Relaxed structures from a DFT study of these cases:
- solid Ga(iPr-amd)3; molecular crystal, 1 formula unit per primitive cell, hypothetical packing copied from the In analogue, an ordered model of a disordered crystal
- gaseous Ga(iPr-amd)3; 1 formula unit per primitive cell, hypothetical packing copied from the In analogue, an ordered model of a disordered crystal

They can include metastable forms, forms that only their symmetry keeps from distorting, and reference structures, such as a clean host or a free molecule. Many lattices were held, and may come from another functional.

The crystal (GaC24H51N6), relaxed in rev-vdW-DF2 with the lattice free:
{"group": "R3", "cell": {"a": 15.587, "c": 9.536}, "sites": [["C", "9b", 0.031, 0.8073, 0.2457], ["C", "9b", 0.0409, 0.1687, 0.3944], ["C", "9b", 0.0464, 0.8255, 0.8349], ["C", "9b", 0.086, 0.2042, 0.2484], ["C", "9b", 0.0957, 0.3911, 0.7084], ["C", "9b", 0.1738, 0.0265, 0.0441], ["C", "9b", 0.1893, 0.0911, 0.7004], ["C", "9b", 0.1943, 0.7289, 0.5115], ["Ga", "3a", 0, 0, 0.0483], ["H", "9b", 0.0278, 0.3965, 0.7104], ["H", "9b", 0.028, 0.7703, 0.1461], ["H", "9b", 0.0363, 0.0974, 0.4189], ["H", "9b", 0.0373, 0.7636, 0.332], ["H", "9b", 0.0552, 0.7797, 0.7544], ["H", "9b", 0.0579, 0.4799, 0.8946], ["H", "9b", 0.0734, 0.5929, 0.6021], ["H", "9b", 0.087, 0.2225, 0.4758], ["H", "9b", 0.0924, 0.9039, 0.8058], ["H", "9b", 0.0931, 0.3493, 0.6144], ["H", "9b", 0.0937, 0.3481, 0.8013], ["H", "9b", 0.1103, 0.0507, 0.6708], ["H", "9b", 0.1549, 0.4503, 0.3672], ["H", "9b", 0.1587, 0.7725, 0.5422], ["H", "9b", 0.1754, 0.4743, 0.0673], ["H", "9b", 0.1799, 0.7059, 0.9244], ["H", "9b", 0.1859, 0.7493, 0.2859], ["N", "9b", 0.0258, 0.1322, 0.1418], ["N", "9b", 0.1403, 0.0659, 0.9501]]}

A free molecule (24 C, 1 Ga, 51 H and 6 N atoms), relaxed in rev-vdW-DF2:
82
pbc="F F F"
H -4.193 1.572 -0.831
H -4.061 0.188 -1.936
H -4.567 -0.074 -0.255
H 3.606 -1.069 -2.476
H 2.89 0.181 -3.516
H 2.334 -1.51 -3.633
H 0.345 0.176 4.486
H 1.758 1.155 4.039
H 1.888 -0.623 4.121
H -2.041 -3.285 0.583
H -3.531 -2.798 -0.267
H -3.62 -3.398 1.412
H -2.15 -0.382 3.062
H -1.233 -1.841 2.623
H -2.874 -1.995 3.317
H -0.784 2.455 -4.103
H -0.742 0.718 -3.69
H 0.378 1.843 -2.889
H -0.581 3.619 -1.218
H -2.339 3.666 -0.932
H -1.683 4.146 -2.521
H -0.011 -3.773 -1.031
H 1.491 -3.765 -1.992
H -0.019 -4.396 -2.706
H -1.974 -2.188 -1.763
H -1.733 -1.103 -3.15
H -1.84 -2.867 -3.412
H 4.29 2.161 0.635
H 3.671 0.518 0.967
H 2.604 1.924 1.183
H 1.831 3.272 -0.926
H 2.404 2.755 -2.532
H 3.555 3.449 -1.358
H 0.391 -3.561 1.568
H 0.534 -3.061 3.273
H 1.774 -4.122 2.551
H 3.41 -1.532 0.406
H 2.16 -2.665 -0.154
H 3.447 -3.234 0.948
H -2.481 1.634 2.42
H -2.253 3.394 2.623
H -1.982 2.625 1.031
H 0.408 3.701 1.027
H 1.476 3.423 2.426
H 0.009 4.422 2.611
H -3.835 -0.901 1.316
H -2.672 1.846 -2.599
H 0.506 -2.094 -3.551
H 3.768 0.956 -1.48
H 2.585 -1.756 2.736
H -0.324 2.128 3.559
C -2.451 0.329 -0.524
C 1.642 -0.453 -1.868
C 0.809 0.127 2.391
N -1.996 -0.576 0.342
N -1.471 1.055 -1.064
N 0.549 -1.184 -1.652
N 1.759 0.556 -1.003
N 1.028 -0.917 1.592
N 0.137 1.103 1.781
C -3.899 0.513 -0.895
C 2.664 -0.729 -2.939
C 1.233 0.209 3.834
C -3.021 -2.796 0.709
C -2.237 -1.396 2.647
C -0.643 1.734 -3.282
C -1.565 3.442 -1.681
C 0.401 -3.622 -2.043
C -1.468 -2.084 -2.732
C 3.408 1.506 0.561
C 2.669 2.802 -1.465
C 1.105 -3.268 2.355
C 2.787 -2.387 0.704
C -1.868 2.495 2.117
C 0.426 3.531 2.115
C -2.832 -1.366 1.235
C -1.663 1.989 -2.166
C 0.048 -2.216 -2.549
C 2.94 1.402 -0.896
C 1.905 -2.037 1.907
C -0.39 2.278 2.464
Ga 0.004 0.023 -0.002

A free molecule (24 C, 1 Ga, 51 H and 6 N atoms), relaxed in rev-vdW-DF2:
82
pbc="F F F"
H -2.722 0.232 -3.626
H -2.786 -1.495 -3.192
H -3.835 -0.328 -2.358
H 4.424 -0.536 -1.183
H 4.452 1.149 -0.599
H 3.889 0.785 -2.24
H -2.016 -0.259 4.042
H -0.902 1.106 4.272
H -0.329 -0.564 4.51
H -0.501 -3.453 0.116
H -0.917 -3.72 -1.595
H -1.883 -4.502 -0.313
H -3.691 -1.441 0.828
H -2.238 -2.106 1.623
H -3.52 -3.206 1.032
H 0.541 3.268 -3.451
H 1.258 1.781 -2.758
H 0.578 3.019 -1.681
H -1.974 3.437 -1.683
H -3.037 2.398 -2.658
H -1.978 3.589 -3.462
H 1.527 -3.412 -1.333
H 3.228 -2.913 -1.16
H 2.647 -3.577 -2.713
H 1.141 -2.21 -4.2
H -0.05 -1.997 -2.884
H 0.619 -0.571 -3.715
H 2.696 2.633 3.103
H 2.305 0.903 2.883
H 1.064 2.14 2.565
H 1.37 3.724 0.484
H 2.811 3.513 -0.543
H 2.982 4.155 1.117
H -0.096 -3.66 2.285
H -0.672 -2.798 3.729
H 0.856 -3.718 3.794
H 2.83 -1.356 1.607
H 1.943 -2.764 0.983
H 2.887 -2.911 2.494
H -4.063 2.415 1.162
H -3.113 1.528 -0.069
H -3.767 0.665 1.349
H -1.119 3.257 0.337
H -0.618 3.563 2.018
H -2.24 4.067 1.469
H -3.032 -2.484 -1.314
H -0.992 1.336 -3.704
H 2.878 -1.105 -2.839
H 3.676 1.769 1.019
H 1.37 -1.307 3.616
H -2.278 1.944 2.852
C -1.773 -0.256 -1.741
C 2.47 0.264 -0.715
C -0.604 0.004 2.438
N -1.489 -1.152 -0.798
N -1.004 0.831 -1.656
N 1.651 -0.674 -1.189
N 1.884 1.041 0.194
N 0.196 -0.922 1.906
N -1.029 0.884 1.535
C -2.831 -0.471 -2.791
C 3.888 0.425 -1.198
C -0.975 0.074 3.896
C -1.337 -3.585 -0.587
C -2.973 -2.273 0.821
C 0.447 2.517 -2.651
C -2.045 2.873 -2.626
C 2.374 -2.942 -1.855
C 0.857 -1.579 -3.343
C 2.137 1.914 2.483
C 2.432 3.435 0.488
C 0.228 -3.073 3.158
C 2.245 -2.24 1.902
C -3.325 1.612 1.008
C -1.47 3.284 1.38
C -2.256 -2.359 -0.534
C -0.918 1.832 -2.712
C 1.997 -1.529 -2.319
C 2.594 2.007 1.024
C 1.01 -1.831 2.704
C -2.028 1.912 1.773
Ga 0.047 -0.006 -0.003
